Relaxed point defects in In3CdFO5 (I212121)

Each is one defect in a periodic cell, named by the atoms that it adds and removes. Nearby atoms may have rearranged, and its site needn't be the most stable one. Unless it was free, the lattice is the bulk crystal's, which may come from another functional.

One F vacancy (Cd8F7In24O40, charge -1), loosely relaxed in r2SCAN+rVV10:
79
Lattice="-10.2155 0 0 0 -10.2177 0 0 0 10.2386" pbc="T T T"
In -7.651 -5.424 0.001
In -7.63 -0.244 0.02
In -5.091 -7.664 0.398
Cd -10.209 -2.553 0.504
O -3.526 -6.291 1.118
O -6.657 -9.01 1.167
O -1.007 -8.669 1.185
O -9.159 -6.691 1.223
O -8.57 -3.929 1.214
F -3.928 -3.391 1.205
O -1.629 -1.178 1.211
F -6.205 -1.662 1.274
O -3.805 -9.025 1.543
O -6.383 -6.294 1.524
O -1.317 -4.087 1.541
O -8.879 -1.03 1.553
In -2.418 -7.653 2.432
In -7.708 -7.652 2.523
Cd -4.885 -5.103 2.548
In -9.892 -5.111 2.554
In -0.306 -0.004 2.559
In -2.439 -2.567 2.659
In -7.764 -2.536 2.663
Cd -5.361 -10.031 2.773
O -8.858 -9.181 3.573
O -1.326 -6.14 3.555
O -6.402 -3.909 3.575
O -3.818 -1.208 3.568
F -3.937 -6.855 3.827
O -1.621 -9.049 3.894
O -8.59 -6.264 3.918
O -9.201 -3.551 3.92
O -1.02 -1.562 3.919
O -3.536 -3.933 3.964
O -6.689 -1.209 4.004
Cd -10.207 -7.667 4.607
In -5.103 -2.564 4.709
In -7.633 -9.939 5.143
In -2.575 -5.389 5.114
In -7.654 -4.79 5.126
In -2.569 -0.311 5.106
Cd -5.249 -7.775 5.406
In -10.214 -2.551 5.51
O -1.57 -3.94 6.249
O -3.507 -9.05 6.319
F -1.178 -6.844 6.333
O -6.767 -6.309 6.343
O -6.121 -3.569 6.303
O -4.105 -1.573 6.31
O -8.646 -1.17 6.259
F -9.082 -8.476 6.381
O -3.848 -6.207 6.602
O -1.306 -1.213 6.644
O -6.449 -9.194 6.75
O -8.92 -3.894 6.656
In -2.68 -2.582 7.551
In -7.533 -2.532 7.558
In -5.425 -5.145 7.651
Cd -0.205 -5.121 7.658
Cd -10.014 -0.005 7.685
In -4.784 -0.006 7.683
In -7.548 -7.678 7.817
In -2.7 -7.661 7.752
O -1.306 -9.007 8.696
O -8.925 -6.308 8.723
O -3.786 -4.097 8.655
O -6.425 -1.036 8.694
O -4.089 -8.667 9.045
O -6.744 -3.936 9.005
F -1.161 -3.381 9
F -9.047 -1.739 9.005
O -3.462 -1.196 9.016
O -8.657 -9.042 9.117
O -6.117 -6.661 9.054
O -1.567 -6.297 9.064
Cd -5.115 -2.562 9.737
In -10.212 -7.663 9.851
In -2.562 -9.909 10.233
In -2.547 -4.855 10.211

One F vacancy (Cd16F15In48O80, charge +1), relaxed in r2SCAN+rVV10:
159
Lattice="-10.2155 -10.2177 0 -10.2155 10.2177 0 -10.2155 0 -10.2386" pbc="T T T"
In -28.086 -0.253 -10.223
In -15.32 2.557 -9.851
In -25.533 2.567 -9.838
Cd -20.439 -2.547 -9.723
Cd -20.427 7.665 -9.718
O -19.443 -6.639 -9.066
O -16.881 1.183 -9.099
O -21.453 1.56 -9.052
O -19.414 3.552 -9.055
O -23.98 3.94 -9.089
O -13.755 3.929 -9.092
O -18.788 -3.929 -9.016
F -24.375 -3.369 -9.016
F -14.147 -3.357 -9.027
F -26.703 -1.731 -9.015
F -16.491 -1.724 -9.034
O -22.081 -1.168 -9.009
O -11.847 -1.169 -9.016
O -27.098 1.178 -9.001
O -11.209 1.561 -9.044
O -18.788 6.284 -9.017
O -16.629 -6.325 -8.69
O -21.756 -4.077 -8.687
O -19.111 -1.019 -8.691
O -24.255 1.213 -8.695
O -14.012 1.214 -8.711
O -16.618 3.905 -8.717
O -21.75 6.138 -8.678
O -19.101 9.202 -8.663
In -18.057 -7.645 -7.851
In -17.991 2.539 -7.794
In -22.865 2.573 -7.795
In -12.639 2.576 -7.791
In -20.118 -5.084 -7.68
Cd -15.118 -5.077 -7.704
Cd -25.715 -0.044 -7.702
In -20.752 0.004 -7.679
Cd -15.522 0.005 -7.684
In -10.529 0.002 -7.681
In -20.11 5.109 -7.682
Cd -15.118 5.108 -7.679
In -22.864 -2.577 -7.568
In -12.647 -2.567 -7.57
In -17.991 -2.522 -7.577
In -17.993 7.677 -7.572
O -16.618 -3.888 -6.665
O -14.015 -1.203 -6.654
O -19.109 1.032 -6.677
O -8.804 1.059 -6.663
O -21.773 4.078 -6.676
O -11.521 4.086 -6.672
O -24.237 -1.216 -6.647
O -16.615 6.344 -6.65
F -14.247 -6.901 -6.376
O -18.766 -6.283 -6.356
O -13.761 -3.933 -6.272
O -19.408 -3.547 -6.311
O -21.443 -1.561 -6.311
O -11.218 -1.553 -6.311
O -16.883 -1.172 -6.272
O -22.076 1.176 -6.346
O -11.814 1.177 -6.34
F -16.487 1.741 -6.346
F -14.138 3.373 -6.342
O -18.791 3.942 -6.349
O -13.756 6.283 -6.267
O -19.41 6.672 -6.311
O -16.867 9.09 -6.269
Cd -20.429 2.555 -5.636
Cd -10.2 2.573 -5.626
In -15.32 -2.548 -5.52
In -15.309 7.657 -5.503
In -12.782 -5.372 -5.124
In -17.871 -4.772 -5.129
In -22.97 -0.317 -5.12
In -12.761 -0.311 -5.118
In -7.738 0.179 -5.074
In -17.871 0.265 -5.122
In -12.763 4.851 -5.116
In -17.876 5.423 -5.119
In -10.238 -2.585 -4.72
In -20.424 -2.549 -4.718
Cd -15.327 -7.665 -4.619
Cd -15.317 2.555 -4.607
O -11.796 -3.941 -3.972
O -18.857 -1.175 -3.969
O -11.774 6.292 -3.976
O -13.698 -9.039 -3.919
F -11.396 -6.851 -3.905
O -16.964 -6.307 -3.943
O -16.341 -3.555 -3.931
O -14.313 -1.555 -3.929
O -8.686 -1.222 -3.938
O -13.673 1.174 -3.895
F -19.26 1.736 -3.891
F -9.071 1.694 -3.893
F -11.376 3.377 -3.895
O -16.956 3.941 -3.894
O -16.344 6.672 -3.924
O -14.293 8.658 -3.929
O -6.427 1.034 -3.668
O -14.018 -6.147 -3.581
O -19.127 -3.9 -3.586
O -8.925 -3.921 -3.583
O -21.72 -1.202 -3.581
O -11.521 -1.225 -3.586
O -16.641 1.032 -3.561
O -13.999 4.083 -3.563
In -12.899 -2.576 -2.67
In -7.554 -2.563 -2.654
In -17.758 -2.531 -2.665
In -12.874 7.647 -2.668
In -15.649 -5.112 -2.568
Cd -10.436 -5.117 -2.561
In -14.999 0.005 -2.559
In -4.775 -0.006 -2.574
In -15.636 5.109 -2.559
Cd -10.424 5.118 -2.557
In -12.891 -7.647 -2.457
Cd -20.209 0.001 -2.549
Cd -10.042 -0.027 -2.526
In -17.755 2.542 -2.452
In -7.558 2.537 -2.471
In -12.886 2.578 -2.449
O -14.009 -4.089 -1.562
O -6.433 -1.007 -1.591
O -13.999 6.143 -1.557
O -11.512 -9.008 -1.542
O -8.919 -6.317 -1.54
O -16.642 -1.017 -1.541
O -11.519 1.215 -1.53
O -8.919 3.898 -1.549
O -11.792 -6.288 -1.153
O -16.966 -3.941 -1.231
O -6.735 -3.932 -1.216
F -11.391 -3.374 -1.222
F -19.253 -1.727 -1.207
F -9.039 -1.743 -1.21
O -13.685 -1.172 -1.223
O -3.458 -1.167 -1.23
O -8.646 1.176 -1.168
O -14.308 1.564 -1.182
O -4.098 1.556 -1.208
O -6.131 3.537 -1.218
O -16.345 3.556 -1.177
F -11.379 6.848 -1.216
O -18.848 1.191 -1.118
O -11.78 3.936 -1.144
Cd -15.324 -2.56 -0.522
Cd -5.1 -2.536 -0.528
In -10.227 -7.658 -0.415
In -10.215 2.557 -0.403
In -7.67 -5.409 -0.011
In -12.776 -4.847 -0.001
In -7.656 -0.251 -0.007
In -12.77 0.313 -0.001
In -2.547 0.314 -0.003
In -7.666 4.792 -0.008
In -12.766 5.377 -0.001
